Relaxed surfaces of CdLiGa3As4 (P-43m)

Miller indices refer to the conventional cell with roughly a = 5.8 Å. A slab's termination, or an adsorbate's site, needn't be the most stable one. Unless it was free, the lattice is the bulk crystal's, which may come from another functional.

A (110) slab (12 As, 3 Cd, 9 Ga and 3 Li atoms), relaxed in r2SCAN+rVV10 with the first 9 atoms held:
27
Lattice="5.8299 0 0 0 8.2448 0 0 0 24.7237" pbc="T T F"
Ga 0 0 11.312
Li 2.915 0 11.312
As 4.346 2.023 11.312
Cd 0 4.122 11.312
As 4.346 6.221 11.312
As 1.484 0 13.336
Ga 2.915 2.061 13.374
As 1.484 4.122 13.411
Ga 2.915 6.184 13.374
Li 2.581 4.122 6.705
As 4.194 2.202 7.091
As 4.194 6.043 7.091
Cd 5.404 0 7.548
Ga 5.416 4.122 7.859
Ga 2.95 2.04 9.219
As 1.576 4.122 9.216
Ga 2.95 6.205 9.219
As 1.488 0 9.262
As 4.4 2.052 15.387
Ga 5.824 4.122 15.446
As 4.4 6.193 15.387
Li 2.948 4.122 15.466
Cd 0.214 0 15.675
Ga 2.582 1.987 17.055
Ga 2.582 6.258 17.055
As 1.334 4.122 17.559
As 1.573 0 17.967

A (100) slab (24 As, 6 Cd, 18 Ga and 6 Li atoms), relaxed in r2SCAN+rVV10:
54
Lattice="8.2448 0 0 0 8.2448 0 0 0 31.8698" pbc="T T F"
Li 0 4.122 6.96
As 3.823 1.848 8.498
Ga 6.079 2.049 8.539
Ga 2.166 6.196 8.539
As 4.421 6.397 8.498
As 0.133 2.23 8.554
As 8.111 6.015 8.554
Cd 4.122 4.122 9.909
Cd 0 0 10.007
Ga 4.122 0 10.156
Ga 0 4.122 10.202
As 6.182 0.006 11.602
As 2.085 4.113 11.596
As 6.16 4.132 11.596
As 2.063 8.238 11.602
Li 4.122 0 13.004
Ga 2.06 2.062 13.029
Ga 6.186 2.072 13.026
Li 0 4.122 13.001
Ga 2.059 6.173 13.026
Ga 6.184 6.183 13.029
As 4.123 2.013 14.453
As -0.001 2.11 14.457
As 0.001 6.135 14.457
As 4.122 6.232 14.453
Cd 0 0 15.935
Ga 4.122 0 15.934
Ga 0 4.122 15.936
Cd 4.122 4.122 15.935
As 2.11 0.001 17.413
As 6.135 -0.001 17.413
As 2.013 4.122 17.417
As 6.232 4.123 17.417
Ga 2.072 2.059 18.844
Ga 6.183 2.06 18.841
Ga 2.062 6.184 18.841
Ga 6.173 6.186 18.844
Li 4.122 0 18.869
Li 0 4.122 18.866
As 0.006 2.063 20.268
As 4.132 2.085 20.273
As 4.113 6.16 20.273
As 8.238 6.182 20.268
Ga 4.122 0 21.667
Ga 0 4.122 21.714
Cd 0 0 21.862
Cd 4.122 4.122 21.96
As 6.015 0.133 23.316
Ga 2.049 2.166 23.331
Ga 6.196 6.079 23.331
As 2.23 8.111 23.316
As 6.397 3.823 23.371
As 1.848 4.421 23.371
Li 4.122 0 24.91

A (211) slab (20 As, 5 Cd, 15 Ga and 5 Li atoms), relaxed in r2SCAN+rVV10 with the first 13 atoms held:
45
Lattice="8.2448 0 0 0 10.0977 0 0 0 26.3021" pbc="T T F"
Ga 2.061 0 11.972
Ga 6.184 0 11.972
As 2.023 2.509 11.95
As 6.221 2.509 11.95
Ga 0 3.366 13.162
Cd 4.122 3.366 13.162
As 0 5.875 13.206
As 4.122 5.937 13.162
Li 4.122 8.415 13.162
As 2.099 9.241 14.33
As 6.146 9.241 14.33
Ga 2.061 6.732 14.352
Ga 6.184 6.732 14.352
As 1.596 9.225 6.939
Li 4.092 5.109 7.919
As 4.162 2.637 8.213
As 8.199 2.663 8.253
Ga 1.738 7.395 8.331
Cd 3.577 0.168 8.458
Ga 0.283 0.299 8.601
As 6.054 5.843 9.315
Ga 2.119 3.141 9.484
Ga 6.102 3.367 9.602
As 2.197 5.704 9.824
Li 8.199 1.827 10.725
Cd 8.054 6.624 10.716
Ga 4.326 6.675 10.803
As 4.154 9.203 10.768
As 8.238 9.285 10.787
As 0.016 2.463 15.467
Li 0.12 4.966 15.529
Ga 4.129 10.076 15.59
As 4.024 2.474 15.661
Cd 8.211 9.904 15.798
Ga 6.145 3.448 16.151
As 2.141 5.796 16.697
As 6.278 5.842 16.734
Ga 1.95 3.259 16.94
Ga 0.169 6.99 17.467
Cd 4.173 7.147 17.562
As 4.168 9.617 17.992
As 7.973 9.125 18.34
Ga 1.845 0.191 18.391
Li 4.093 1.994 18.671
As 1.634 2.48 19.142

A (221) slab (24 As, 6 Cd, 18 Ga and 6 Li atoms), relaxed in r2SCAN+rVV10 with the first 21 atoms held:
54
Lattice="8.2448 0 0 4.1224 12.3671 0 0 0 26.0398" pbc="T T F"
Li 4.122 0 11.077
Ga 2.061 6.184 11.077
Ga 6.184 6.184 11.077
As 2.099 1.349 11.554
As 6.146 1.349 11.554
Ga 4.122 2.748 12.048
Cd 8.245 2.748 12.048
As 8.245 10.344 12.507
As 4.122 10.319 12.579
Li 4.122 5.497 13.02
Ga 6.184 11.68 13.02
Ga 10.306 11.68 13.02
As 6.146 6.845 13.497
As 10.344 6.845 13.497
Ga 4.122 8.245 13.992
Cd 8.245 8.245 13.992
As 8.245 3.448 14.522
As 4.122 3.473 14.451
Ga 2.061 4.809 14.963
Ga 6.184 4.809 14.963
Li 4.122 10.993 14.963
Li 8.245 0.879 6.575
As 1.908 2.372 7.599
As 6.337 2.372 7.599
Cd 4.122 3.368 8.433
Li 8.245 6.801 8.464
As 4.122 11.584 8.541
As 8.245 11.483 8.589
Ga 8.245 3.316 8.7
Ga 2.053 0.439 9.176
Ga 6.192 0.439 9.176
As 6.315 8.071 9.528
As 10.174 8.071 9.528
Cd 4.122 9.419 10.017
Ga 8.245 9.517 10.138
As 8.245 4.9 10.542
As 4.122 4.804 10.603
As 2.074 0.052 15.429
As 6.171 0.052 15.429
Ga 8.245 1.353 15.98
Cd 4.122 1.525 16.236
As 4.122 9.002 16.481
Ga 6.308 10.231 16.452
Ga 10.182 10.231 16.452
As 8.245 8.838 16.7
Li 8.245 4.014 16.93
As 1.916 5.431 17.418
As 6.328 5.431 17.418
Cd 4.122 6.612 17.456
Ga 2.164 3.171 18.333
Ga 6.081 3.171 18.333
As 8.245 1.852 18.413
Ga 8.245 6.84 18.582
As 4.122 1.884 18.877

A (110) slab (24 As, 6 Cd, 18 Ga and 6 Li atoms), relaxed in r2SCAN+rVV10:
54
Lattice="8.2448 0 0 0 11.6598 0 0 0 26.8227" pbc="T T F"
As 0 10.044 6.747
As 4.122 10.405 7.22
Ga 2.034 9.167 7.64
Ga 6.211 9.167 7.64
Li 4.122 2.893 8.597
Cd 0 11.641 8.949
As 2.131 1.466 9.14
As 6.114 1.466 9.14
As 2.119 7.33 9.336
As 6.126 7.33 9.336
Li 4.122 8.893 9.314
Ga 4.122 0.075 9.45
Cd 0 5.976 9.715
Ga 4.122 6.057 9.854
Ga 2.007 2.652 11.225
Ga 6.238 2.652 11.225
As 4.122 4.072 11.166
As 0 10.201 11.283
As 0 4.149 11.426
As 4.122 10.137 11.434
Ga 2.051 8.766 11.47
Ga 6.194 8.766 11.47
Cd 4.122 5.718 13.211
Li 0 8.668 13.311
As 2.02 1.386 13.403
As 6.225 1.386 13.403
Ga 0 5.733 13.443
As 2.02 7.216 13.419
As 6.225 7.216 13.419
Ga 0 11.563 13.38
Li 0 2.838 13.512
Cd 4.122 11.548 13.611
Ga 2.051 2.936 15.353
Ga 6.194 2.936 15.353
As 4.122 4.307 15.389
As 0 9.978 15.397
As 0 4.371 15.539
Ga 2.007 8.481 15.597
Ga 6.238 8.481 15.597
As 4.122 9.902 15.657
Ga 4.122 0.227 16.969
Cd 0 0.146 17.107
Ga 4.122 5.905 17.373
As 2.119 1.5 17.487
As 6.126 1.5 17.487
Li 4.122 3.063 17.509
As 2.131 7.296 17.682
As 6.114 7.296 17.682
Cd 0 5.811 17.874
Li 4.122 8.723 18.225
Ga 2.034 3.337 19.183
Ga 6.211 3.337 19.183
As 4.122 4.575 19.602
As 0 4.214 20.076
